Relaxed structures from a DFT study of these cases:
- an O vacancy with added 2 F near the interface of amorphous Al2O3 on amorphous InGaZn4O7
- an O vacancy near the interface of amorphous Al2O3 on amorphous InGaZn4O7

They can include metastable forms and reference structures, such as a clean host or a free molecule. Learned potentials proposed many of the starting structures, and made any amorphous part.

A periodic cell (Al52F2Ga11In11O154Zn44, charge +2), relaxed in r2SCAN:
274
Lattice="11 0 0 0 11 0 0 0 25.5228" pbc="T T T"
O 2.165 0.296 0.034
Zn 3.552 4.363 0.047
Al 3.603 1.329 0.052
Zn 0.537 1.306 0.186
O 5.494 3.877 0.172
O 8.553 7.753 0.182
Al 10.66 4.57 0.331
Zn 2.288 6.91 0.299
Zn 10.512 7.893 0.423
Zn 5.062 8.624 0.367
Ga 6.627 0.482 0.49
O 6.985 9.714 0.592
In 7.522 5.812 0.658
O 3.18 8.804 0.783
Zn 8.62 2.258 1.391
O 2.964 5.578 1.441
O 5.961 7.203 1.436
O 3.954 1.838 1.714
O 10.419 1.514 1.846
O 7.736 3.914 2.011
O 6.867 1.331 2.111
O 10.819 4.453 2.133
O 0.833 7.597 2.107
In 7.73 8.447 2.121
In 5.683 3.147 2.263
Zn 4.441 6.47 2.372
Zn 1.325 5.704 2.558
O 8.53 6.553 2.563
Zn 2.353 8.856 2.606
Zn 10.719 10.864 2.818
O 9.535 9.33 3.009
Ga 3.052 0.915 3.053
O 1.674 10.639 3.088
Zn 0.329 2.746 3.159
O 4.791 4.784 3.319
In 8.966 4.739 3.523
Zn 10.532 7.687 3.571
O 3.78 7.866 3.629
O 6.969 9.58 3.709
Zn 6.37 0.55 3.811
O 2.152 2.402 3.795
O 4.429 10.923 3.79
O 5.482 2.379 4.442
O 1.907 5.481 4.447
Zn 5.213 8.968 4.417
O 10.199 3.326 4.715
In 3.332 3.854 4.695
Ga 8.68 9.959 4.657
O 10.303 0.122 4.843
Zn 5.656 5.742 4.772
O 9.918 6.26 4.903
O 0.95 8.387 4.889
O 7.479 4.95 5.058
Zn 2.609 7.293 5.102
Zn 1.129 10.373 5.213
O 7.726 0.416 5.413
O 6.311 7.366 5.506
Zn 4.437 0.715 5.607
Ga 8.11 6.784 5.605
In 0.32 4.857 5.744
O 8.901 8.533 5.832
Zn 9.463 1.567 5.926
O 2.587 0.395 6.099
In 6.492 3.282 6.128
O 4.652 4.616 6.09
O 5.036 9.795 6.207
O 1.828 3.637 6.636
In 10.802 8.108 6.662
O 3.34 7.744 6.853
Zn 6.643 10.788 6.92
Zn 1.545 1.689 6.968
O 5.505 1.488 7.108
O 8.248 2.534 7.134
Zn 5.43 8.155 7.232
F 8.439 6.215 7.34
Zn 2.993 9.707 7.292
O 0.553 6.233 7.404
O 0.939 9.693 7.36
O 10.73 1.554 7.555
Zn 4.676 5.101 7.962
O 6.278 4.041 8.214
Zn 2.354 6.847 8.232
O 6.661 9.563 8.413
Ga 1.973 3.87 8.504
O 5.629 6.732 8.537
F 9.779 7.976 8.514
Zn 4.238 1.265 8.566
Zn 9.751 2.957 8.559
Zn 0.117 10.905 8.614
Zn 6.998 2.308 8.727
O 2.57 2.159 8.878
Zn 7.261 5.607 8.931
O 3.88 10.375 8.912
Zn 10.32 5.804 8.961
O 3.119 5.16 9.111
O 0.387 4.001 9.389
O 8.821 4.589 9.405
In 8.206 8.867 9.594
O 9.594 10.387 9.738
O 5.72 1.407 9.948
O 2.423 7.779 9.866
O 8.55 2.123 10.045
Zn 5.639 10.333 10.082
O 1.193 0.041 10.262
O 7.577 7.084 10.414
Zn 5.507 7.305 10.382
O 10.694 6.676 10.63
In 2.858 9.684 10.655
Ga 8.639 0.534 10.919
In 2.131 1.785 10.994
Ga 8.379 3.686 11.129
Zn 3.53 5.111 11.241
Ga 1.288 7.269 11.191
O 4.807 8.899 11.226
O 7.323 10.268 11.205
O 6.566 3.952 11.335
Ga 5.413 2.493 11.398
Zn 0.36 4.564 11.363
Zn 10.852 10.076 11.438
O 3.72 3.206 11.496
O 3.501 0.369 11.791
Zn 9.038 6.87 11.759
O 4.981 6.199 11.935
O 9.527 4.83 11.978
O 1.855 5.752 12.138
O 1.255 8.886 12.057
O 0.719 2.78 12.166
O 9.826 0.467 12.285
O 9.438 8.675 12.542
O 8.392 2.537 12.832
Zn 6.483 5.33 12.794
Zn 4.752 7.899 12.982
Zn 7.79 9.591 13.032
O 5.639 1.617 13.111
Ga 10.194 2.092 13.183
Al 4.123 0.537 13.405
O 8.007 6.29 13.611
Zn 0.017 8.578 13.674
Zn 9.639 5.311 13.888
O 3.042 7.542 13.886
Al 2.057 6.061 14.041
Ga 7.107 2.4 14.124
Zn 1.615 2.702 14.131
Zn 4.341 3.255 14.095
O 6.369 8.375 14.071
O 0.235 6.667 14.218
O 3.217 1.661 14.307
O 6.2 4.075 14.332
O 2.749 4.405 14.263
O 4.238 9.989 14.317
O 0.264 1.282 14.412
O 10.423 3.697 14.427
O 7.226 10.68 14.57
O 1.242 9.627 14.824
Al 2.868 8.931 14.948
Al 7.556 7.355 14.986
Al 5.803 9.798 15.246
Al 0.379 0.007 15.536
O 7.807 1.907 15.768
O 9.054 7.838 15.817
O 9.723 10.428 15.926
Al 8.143 0.198 15.969
O 4.341 5.677 16.022
O 1.837 6.011 15.984
Al 10.751 3.756 16.134
Al 5.91 4.779 16.064
Al 0.204 6.718 16.053
O 4.598 3.246 16.161
Al 2.957 4.421 16.159
O 6.765 6.399 16.201
O 1.482 3.253 16.262
O 5.339 0.166 16.538
O 10.118 5.418 16.578
O 3.188 8.418 16.593
O 6.406 8.914 16.675
O 7.413 4.174 16.979
Al 9.733 8.976 16.96
O 0.885 0.54 17.063
Al 4.837 1.779 17.112
O 0.335 8.2 17.056
O 9.845 2.86 17.271
Al 3.502 6.503 17.407
Al 1.611 2 17.546
Al 7.952 2.533 17.541
Al 8.585 5.354 17.569
O 7.744 0.038 17.713
Al 6.413 7.462 17.785
Al 1.917 8.655 17.836
O 3.279 1.529 17.929
O 3.053 4.724 17.937
Al 6.092 10.254 17.974
O 6.162 2.348 18.198
O 5.018 6.548 18.428
O 7.785 6.602 18.541
O 2.409 7.193 18.624
O 9.472 9.437 18.657
O 2.204 10.053 18.824
O 1.09 2.936 18.939
O 8.761 1.912 19.121
Al 10.189 3.066 19.132
O 9.179 4.58 19.115
O 5.958 8.818 19.054
Al 8.936 0.148 19.247
O 5.093 0.144 19.314
Al 3.33 0.348 19.257
Al 2.506 4.184 19.514
Al 5.742 3.094 19.725
O 6.449 4.693 20.049
O 3.938 3.092 20.103
O 1.116 5.293 20.068
Al 5.178 5.925 20.078
O 0.714 8.412 20.129
Al 9.984 8.505 20.057
Al 8.166 5.623 20.161
O 10.664 0.259 20.257
Al 1.998 6.959 20.333
Al 1.165 10.146 20.42
O 9.312 6.997 20.464
O 7.743 10.788 20.549
O 3.555 5.564 20.633
Al 5.023 8.638 20.559
O 2.439 0.417 20.79
Al 6.1 0.34 20.87
O 10.52 3.027 20.96
O 3.289 8.331 20.968
O 5.907 2.067 21.151
O 5.84 7.155 21.182
Al 0.55 4.37 21.432
O 9.512 9.184 21.645
Al 10.731 1.423 21.68
O 5.273 9.979 21.651
Al 4.259 2.62 21.849
O 2.164 3.763 22.049
O 8.353 5.546 22.027
O 1.812 6.632 22.14
Al 9.011 7.295 22.192
Al 8.389 10.474 22.226
O 0.938 10.062 22.354
O 9.216 1.119 22.519
Al 3.268 5.329 22.512
Al 2.34 0.31 22.58
Al 2.951 8.07 22.743
O 3.952 1.139 22.772
O 4.696 4.076 22.817
O 1.056 1.602 22.948
O 6.816 0.314 22.982
O 10.769 4.814 22.976
O 7.614 7.931 23.009
Al 5.954 7.217 23.082
O 4.189 6.829 23.158
Al 8.933 4.578 23.343
O 10.413 7.49 23.286
O 7.532 3.375 23.401
Al 10.599 9.309 23.373
Al 5.051 10.557 23.382
Al 7.878 1.655 23.537
O 3.237 9.843 23.495
Al 0.79 6.351 23.656
Al 1.627 3.249 23.777
O 8.945 9.942 23.897
Al 6.02 4.21 24.003
O 2.27 5.086 24.102
O 5.739 8.866 24.095
O 6.505 5.877 24.216
O 1.911 7.864 24.219
Al 7.689 8.879 24.558
O 2.996 2.714 24.769
Al 2.1 9.557 25.02
O 5.029 0.398 25.083
O 0.37 3.141 25.111
O 9.052 4.742 25.124
O 0.278 9.542 25.09
O 8.001 1.45 25.262
O 0.339 6.137 25.439

A periodic cell (Al52F2Ga11In11O154Zn44), relaxed in r2SCAN:
274
Lattice="11 0 0 0 11 0 0 0 25.5228" pbc="T T T"
Zn 3.583 4.392 0.018
Al 3.615 1.344 0.054
O 5.54 3.882 0.146
O 8.5 7.741 0.095
Zn 0.552 1.338 0.23
Al 10.707 4.559 0.356
Zn 2.252 6.993 0.422
Zn 5.133 8.648 0.404
Ga 6.648 0.494 0.536
Zn 10.454 7.779 0.493
In 7.581 5.8 0.557
O 7.006 9.723 0.616
O 3.26 8.875 0.79
Zn 8.607 2.342 1.422
O 3.057 5.595 1.42
O 6.059 7.154 1.381
O 3.937 1.888 1.71
O 10.398 1.542 1.842
O 7.75 4.057 2.049
O 6.872 1.4 2.13
O 10.979 4.389 2.115
O 1.058 7.591 2.086
In 7.802 8.363 2.134
O 9.271 6.578 2.203
In 5.694 3.215 2.284
Zn 4.523 6.508 2.375
Zn 1.416 5.656 2.569
Zn 2.479 8.922 2.644
Zn 10.699 10.878 2.783
O 9.548 9.334 2.994
O 1.671 10.678 3.044
Ga 3.05 0.965 3.062
Zn 0.31 2.761 3.197
O 4.856 4.867 3.356
Zn 10.594 7.663 3.431
In 8.939 4.954 3.576
O 3.872 7.884 3.654
O 6.96 9.594 3.652
Zn 6.307 0.585 3.832
F 7.413 6.935 3.773
O 4.389 10.97 3.815
O 2.143 2.411 3.853
O 5.463 2.482 4.405
O 1.93 5.472 4.476
Zn 5.348 8.881 4.547
Ga 8.641 10.002 4.619
O 10.156 3.42 4.688
In 3.404 3.848 4.668
O 10.28 0.16 4.802
O 0.951 8.395 4.823
Zn 5.707 5.762 4.881
O 9.909 6.368 5.048
Zn 2.637 7.298 5.077
Zn 1.076 10.362 5.123
O 7.553 4.969 5.303
O 7.665 0.426 5.387
Zn 4.326 0.569 5.675
Ga 8.012 6.91 5.721
In 0.314 4.864 5.751
Zn 9.407 1.576 5.911
O 6.193 7.347 5.851
O 8.844 8.65 5.893
O 4.606 4.629 6.124
O 2.454 0.285 6.164
In 6.449 3.261 6.175
O 5.002 9.781 6.255
In 10.75 8.022 6.529
O 1.762 3.624 6.682
Zn 1.49 1.688 6.946
O 3.215 7.719 6.868
Zn 6.631 10.771 6.916
O 5.424 1.461 7.079
O 8.191 2.477 7.163
Zn 5.311 8.19 7.401
Zn 2.849 9.628 7.356
O 0.447 6.224 7.46
O 0.798 9.507 7.472
O 10.703 1.518 7.588
F 8.532 6.825 7.687
Zn 4.62 5.117 7.984
O 6.186 4.015 8.245
Zn 2.262 6.826 8.247
Zn 9.667 2.903 8.52
Ga 1.937 3.832 8.533
O 6.692 9.591 8.459
Zn 4.212 1.198 8.559
Zn 0.09 10.874 8.61
Zn 6.941 2.305 8.748
O 5.509 6.725 8.657
O 2.558 2.134 8.9
Zn 7.179 5.592 8.942
O 3.82 10.314 8.936
Zn 10.27 5.718 9.03
O 3.047 5.144 9.142
O 8.764 4.537 9.335
O 0.364 4.001 9.45
In 8.199 8.723 9.564
O 9.562 10.251 9.702
O 2.348 7.725 9.901
O 5.677 1.377 9.971
O 8.525 2.093 10.072
Zn 5.613 10.285 10.094
O 1.159 0.007 10.271
O 10.386 7.188 10.273
O 7.49 7.046 10.488
Zn 5.436 7.278 10.466
In 2.815 9.623 10.695
Ga 8.581 0.451 10.842
In 2.15 1.726 10.984
Ga 8.402 3.72 11.098
Ga 1.035 7.294 11.081
Zn 3.424 5.141 11.208
O 7.299 10.19 11.2
O 6.58 3.955 11.335
O 4.752 8.884 11.29
Ga 5.398 2.516 11.383
Zn 0.411 4.397 11.41
Zn 10.805 10.075 11.445
O 3.696 3.219 11.527
O 3.474 0.327 11.819
Zn 8.974 6.916 11.789
O 9.602 4.942 11.854
O 4.881 6.149 12.006
O 1.665 5.793 12.058
O 1.164 8.847 12.059
O 0.715 2.662 12.181
O 9.722 0.446 12.258
O 9.38 8.651 12.643
Zn 6.437 5.324 12.788
O 8.422 2.666 12.867
Zn 4.705 7.867 13.024
Zn 7.74 9.59 13.033
O 5.646 1.614 13.094
Ga 10.159 2.034 13.177
Al 4.125 0.537 13.413
O 7.982 6.235 13.619
Zn 10.986 8.594 13.701
Zn 9.64 5.28 13.822
O 2.97 7.544 13.882
Zn 4.291 3.29 14.05
Al 1.974 6.076 14.026
Ga 7.091 2.43 14.107
O 6.337 8.337 14.101
Zn 1.58 2.665 14.154
O 2.691 4.428 14.219
O 0.181 6.673 14.219
O 3.214 1.67 14.299
O 6.158 4.075 14.328
O 4.215 9.985 14.334
O 0.204 1.245 14.42
O 10.477 3.709 14.4
O 7.19 10.658 14.58
O 1.217 9.627 14.843
Al 7.556 7.32 14.98
Al 2.836 8.927 14.952
Al 5.777 9.771 15.258
Al 0.347 10.998 15.564
O 7.79 1.897 15.748
O 9.048 7.81 15.838
O 9.69 10.41 15.939
Al 8.112 0.187 15.965
O 4.315 5.698 15.991
O 1.781 6.003 15.97
Al 0.149 6.717 16.05
Al 10.741 3.761 16.118
Al 2.932 4.442 16.138
Al 5.869 4.779 16.059
O 4.573 3.254 16.153
O 6.782 6.381 16.222
O 1.475 3.243 16.252
O 5.32 0.161 16.549
O 10.084 5.406 16.58
O 3.173 8.416 16.593
O 6.396 8.913 16.691
O 7.38 4.154 16.973
Al 9.715 8.963 16.972
O 0.872 0.53 17.075
Al 4.818 1.787 17.098
O 0.317 8.191 17.072
O 9.83 2.852 17.248
Al 3.503 6.492 17.408
Al 1.601 1.989 17.536
Al 7.941 2.523 17.527
Al 8.537 5.356 17.546
O 7.73 0.041 17.716
Al 6.413 7.46 17.79
Al 1.909 8.65 17.842
O 3.27 1.522 17.931
O 3.043 4.73 17.92
Al 6.078 10.257 17.983
O 6.15 2.332 18.194
O 5.021 6.541 18.42
O 7.776 6.601 18.557
O 2.417 7.194 18.628
O 9.461 9.434 18.666
O 2.212 10.037 18.841
O 1.079 2.939 18.923
O 8.762 1.908 19.112
Al 10.182 3.068 19.112
O 9.166 4.576 19.094
O 5.959 8.818 19.061
Al 8.934 0.146 19.248
O 5.086 0.134 19.331
Al 3.324 0.341 19.259
Al 2.504 4.185 19.483
Al 5.736 3.087 19.718
O 6.453 4.683 20.046
O 3.935 3.095 20.081
O 1.13 5.292 20.071
Al 5.189 5.922 20.069
O 0.722 8.407 20.135
Al 9.994 8.505 20.063
Al 8.18 5.623 20.156
O 10.671 0.249 20.262
Al 2.018 6.959 20.339
Al 1.177 10.135 20.435
O 9.327 6.995 20.459
O 3.566 5.572 20.624
Al 5.029 8.642 20.566
O 7.748 10.793 20.556
O 2.442 0.412 20.799
Al 6.101 0.34 20.883
O 10.523 3.022 20.946
O 3.3 8.337 20.978
O 5.892 2.064 21.147
O 5.854 7.153 21.166
Al 0.578 4.346 21.421
O 9.529 9.181 21.646
Al 10.741 1.42 21.675
O 5.29 9.975 21.666
Al 4.226 2.625 21.836
O 2.203 3.735 22.024
O 8.387 5.537 22.022
O 1.837 6.64 22.144
Al 9.033 7.293 22.192
Al 8.41 10.466 22.227
O 0.946 10.052 22.38
O 9.231 1.116 22.523
Al 3.292 5.331 22.502
Al 2.347 0.304 22.596
O 3.96 1.137 22.769
O 4.713 4.075 22.792
Al 2.976 8.068 22.761
O 1.069 1.606 22.928
O 6.834 0.311 22.994
O 10.807 4.794 22.958
O 7.622 7.962 22.966
O 4.22 6.826 23.144
Al 5.978 7.218 23.061
Al 8.982 4.545 23.318
O 10.44 7.473 23.281
O 7.561 3.357 23.375
Al 10.618 9.287 23.422
Al 5.062 10.562 23.398
O 3.255 9.842 23.501
Al 7.902 1.641 23.561
Al 0.838 6.346 23.672
Al 1.651 3.249 23.768
O 8.964 9.947 23.902
Al 6.044 4.193 23.968
O 2.289 5.069 24.069
O 6.544 5.859 24.147
O 5.76 8.87 24.097
O 1.963 7.848 24.248
Al 7.67 8.907 24.538
O 3.034 2.727 24.748
Al 2.116 9.553 25.041
O 5.052 0.416 25.098
O 0.398 3.138 25.088
O 9.101 4.685 25.101
O 0.289 9.472 25.138
O 8.014 1.474 25.29
O 0.369 6.118 25.427
O 2.163 0.316 25.516

A periodic cell (Al52F2Ga11In11O154Zn44), relaxed in r2SCAN:
274
Lattice="11 0 0 0 11 0 0 0 25.5228" pbc="T T T"
Al 3.615 1.336 0.017
Zn 3.548 4.406 0.048
O 5.553 3.962 0.146
Zn 0.552 1.334 0.214
Al 10.631 4.583 0.329
O 8.504 7.621 0.28
Zn 2.188 6.972 0.394
Zn 5.034 8.603 0.369
Ga 6.643 0.466 0.52
In 7.33 5.682 0.53
Zn 10.488 7.897 0.467
O 6.988 9.688 0.59
O 3.163 8.826 0.79
Zn 8.609 2.321 1.385
O 2.929 5.588 1.432
O 5.954 7.135 1.398
O 3.97 1.849 1.671
O 10.409 1.578 1.822
O 7.748 4.044 1.99
O 6.886 1.385 2.108
O 10.76 4.508 2.135
O 0.801 7.577 2.1
In 7.685 8.417 2.158
In 5.675 3.166 2.296
Zn 4.398 6.491 2.394
Zn 1.317 5.694 2.626
Zn 2.302 8.885 2.657
Zn 10.734 10.901 2.796
O 9.524 9.401 2.887
Ga 3.062 0.933 3.033
O 1.673 10.696 2.951
Zn 0.342 2.743 3.173
O 4.788 4.81 3.279
O 8.437 6.814 3.275
In 9.012 4.746 3.583
Zn 10.471 7.744 3.602
O 3.751 7.896 3.595
O 6.938 9.628 3.652
Zn 6.343 0.593 3.83
O 2.173 2.43 3.751
O 4.418 10.942 3.77
O 5.43 2.444 4.409
Zn 5.215 8.972 4.416
O 1.967 5.443 4.456
Ga 8.673 10.028 4.578
O 10.243 3.311 4.711
In 3.403 3.81 4.707
O 10.312 0.157 4.79
Zn 5.682 5.708 4.767
O 0.97 8.414 4.82
O 7.472 4.858 5.011
O 10.099 6.212 5.013
Zn 2.613 7.278 5.093
Ga 8.109 6.87 5.312
Zn 1.045 10.359 5.315
O 7.706 0.442 5.36
O 6.276 7.387 5.39
Zn 4.402 0.646 5.624
O 8.969 8.557 5.662
In 0.403 4.802 5.8
Zn 9.494 1.595 5.917
O 2.55 0.363 6.101
O 4.664 4.648 6.093
In 6.51 3.268 6.16
O 5.038 9.779 6.208
In 10.795 7.99 6.596
O 1.897 3.605 6.673
O 3.312 7.713 6.827
Zn 6.665 10.803 6.896
O 5.49 1.485 7.052
Zn 1.599 1.666 7.057
O 8.273 2.513 7.143
F 8.307 6.314 7.123
Zn 5.467 8.114 7.167
O 0.908 9.614 7.327
Zn 3.028 9.662 7.282
O 0.61 6.193 7.471
O 10.777 1.536 7.586
Zn 4.717 5.135 7.971
O 6.272 4.032 8.21
Zn 2.385 6.863 8.259
F 9.702 7.955 8.393
O 6.744 9.657 8.424
Zn 9.77 2.95 8.528
Ga 2.026 3.882 8.539
O 5.639 6.779 8.529
Zn 4.295 1.255 8.553
Zn 0.143 10.851 8.6
Zn 7.041 2.341 8.745
Zn 7.327 5.655 8.777
O 2.643 2.178 8.912
O 3.894 10.377 8.895
Zn 10.378 5.805 9.026
O 3.165 5.169 9.147
O 8.869 4.604 9.325
O 0.456 3.993 9.451
In 8.242 8.874 9.584
O 9.647 10.372 9.771
O 5.755 1.415 9.948
O 2.473 7.768 9.905
O 8.606 2.144 10.064
Zn 5.69 10.334 10.059
O 1.246 0.038 10.242
O 7.609 7.106 10.42
Zn 5.568 7.314 10.376
O 10.672 6.874 10.58
In 2.91 9.688 10.649
Ga 8.681 0.543 10.922
In 2.176 1.777 10.993
Ga 8.439 3.754 11.067
Zn 3.555 5.133 11.218
Ga 1.291 7.296 11.203
O 4.85 8.913 11.231
O 7.361 10.297 11.229
O 6.625 3.957 11.337
Ga 5.464 2.506 11.39
Zn 0.439 4.509 11.401
Zn 10.906 10.099 11.439
O 3.771 3.225 11.571
O 3.535 0.377 11.801
Zn 9.062 6.916 11.756
O 9.609 4.874 11.924
O 4.999 6.201 11.937
O 1.853 5.762 12.139
O 1.295 8.906 12.086
O 0.777 2.744 12.207
O 9.864 0.48 12.296
O 9.444 8.676 12.619
Zn 6.508 5.339 12.773
O 8.437 2.591 12.854
Zn 4.762 7.9 12.961
Zn 7.801 9.601 13.03
O 5.683 1.619 13.109
Ga 10.214 2.096 13.201
Al 4.163 0.552 13.407
O 8.026 6.272 13.616
Zn 0.042 8.601 13.68
Zn 9.68 5.324 13.843
O 3.057 7.548 13.893
Zn 4.337 3.288 14.021
Ga 7.132 2.431 14.113
Al 2.071 6.073 14.051
O 6.371 8.353 14.089
Zn 1.638 2.678 14.154
O 0.264 6.68 14.241
O 3.258 1.667 14.321
O 6.2 4.086 14.323
O 2.746 4.416 14.278
O 4.253 9.997 14.314
O 10.463 3.729 14.425
O 0.247 1.302 14.467
O 7.231 10.657 14.589
O 1.253 9.642 14.844
Al 2.878 8.947 14.938
Al 7.577 7.337 14.977
Al 5.807 9.774 15.24
Al 0.382 0.014 15.565
O 7.8 1.899 15.773
O 9.049 7.838 15.847
Al 8.142 0.194 15.973
Al 5.905 4.779 16.049
O 4.358 5.694 16.013
O 1.865 6.032 16.016
O 9.725 10.433 15.95
Al 10.76 3.762 16.131
Al 0.221 6.717 16.068
O 4.607 3.253 16.155
Al 2.995 4.411 16.162
O 6.826 6.378 16.224
O 1.494 3.257 16.276
O 5.335 0.162 16.542
O 10.127 5.424 16.598
O 3.199 8.447 16.59
O 6.374 8.902 16.686
O 7.399 4.158 16.981
Al 9.74 8.977 16.968
O 0.902 0.517 17.092
Al 4.834 1.782 17.09
O 0.341 8.206 17.069
O 9.847 2.856 17.262
Al 3.485 6.495 17.387
Al 1.609 1.99 17.541
Al 7.95 2.533 17.533
Al 8.55 5.378 17.532
O 7.738 0.017 17.72
Al 6.41 7.457 17.784
Al 1.933 8.674 17.822
O 3.283 1.528 17.932
O 3.073 4.72 17.941
Al 6.079 10.246 17.966
O 6.157 2.326 18.203
O 5.003 6.57 18.427
O 7.766 6.596 18.565
O 2.401 7.203 18.616
O 9.475 9.432 18.672
O 1.084 2.926 18.943
O 2.219 10.037 18.861
O 8.764 1.9 19.113
Al 10.182 3.065 19.113
O 9.165 4.576 19.092
O 5.979 8.822 19.066
Al 8.928 0.137 19.245
O 5.08 0.123 19.326
Al 3.322 0.353 19.262
Al 2.494 4.178 19.486
Al 5.72 3.081 19.718
O 6.429 4.679 20.047
O 3.916 3.076 20.092
O 1.11 5.287 20.064
Al 8.166 5.619 20.14
Al 5.169 5.922 20.058
Al 9.987 8.507 20.071
O 0.712 8.408 20.164
O 10.668 0.242 20.275
Al 1.996 6.958 20.323
Al 1.178 10.138 20.433
O 9.316 6.995 20.463
Al 5.016 8.639 20.545
O 3.549 5.563 20.624
O 7.75 10.788 20.568
O 2.442 0.421 20.813
Al 6.096 0.324 20.86
O 10.5 3.015 20.956
O 3.29 8.328 20.971
O 5.877 2.046 21.148
O 5.838 7.154 21.167
Al 0.548 4.349 21.418
Al 10.728 1.414 21.683
O 9.506 9.173 21.665
O 5.287 9.963 21.661
Al 4.212 2.594 21.828
O 2.163 3.745 22.035
O 8.363 5.522 22.004
O 1.807 6.63 22.132
Al 9.015 7.273 22.191
Al 8.381 10.45 22.252
O 0.935 10.058 22.384
O 9.229 1.084 22.55
Al 3.256 5.324 22.491
Al 2.33 0.306 22.611
Al 2.949 8.057 22.743
O 3.944 1.131 22.799
O 4.669 4.052 22.776
O 6.822 0.295 22.999
O 1.049 1.613 22.95
O 10.772 4.793 22.965
Al 5.941 7.216 23.041
O 7.623 7.894 23.032
O 4.184 6.815 23.139
Al 8.942 4.549 23.312
O 10.413 7.471 23.284
O 7.53 3.344 23.362
Al 10.595 9.286 23.389
Al 5.059 10.537 23.39
Al 7.882 1.631 23.549
O 3.251 9.819 23.49
Al 0.804 6.344 23.66
Al 1.632 3.264 23.78
Al 6.002 4.171 23.917
O 8.933 9.89 23.933
O 2.258 5.082 24.079
O 6.486 5.837 24.094
O 5.739 8.832 24.101
O 1.917 7.849 24.225
Al 7.684 8.815 24.598
O 3.03 2.75 24.76
Al 2.097 9.552 25.01
O 5.048 0.386 25.088
O 0.39 3.168 25.125
O 9.024 4.718 25.093
O 0.273 9.511 25.105
O 7.999 1.456 25.272
O 2.16 0.321 25.442
O 0.307 6.14 25.423
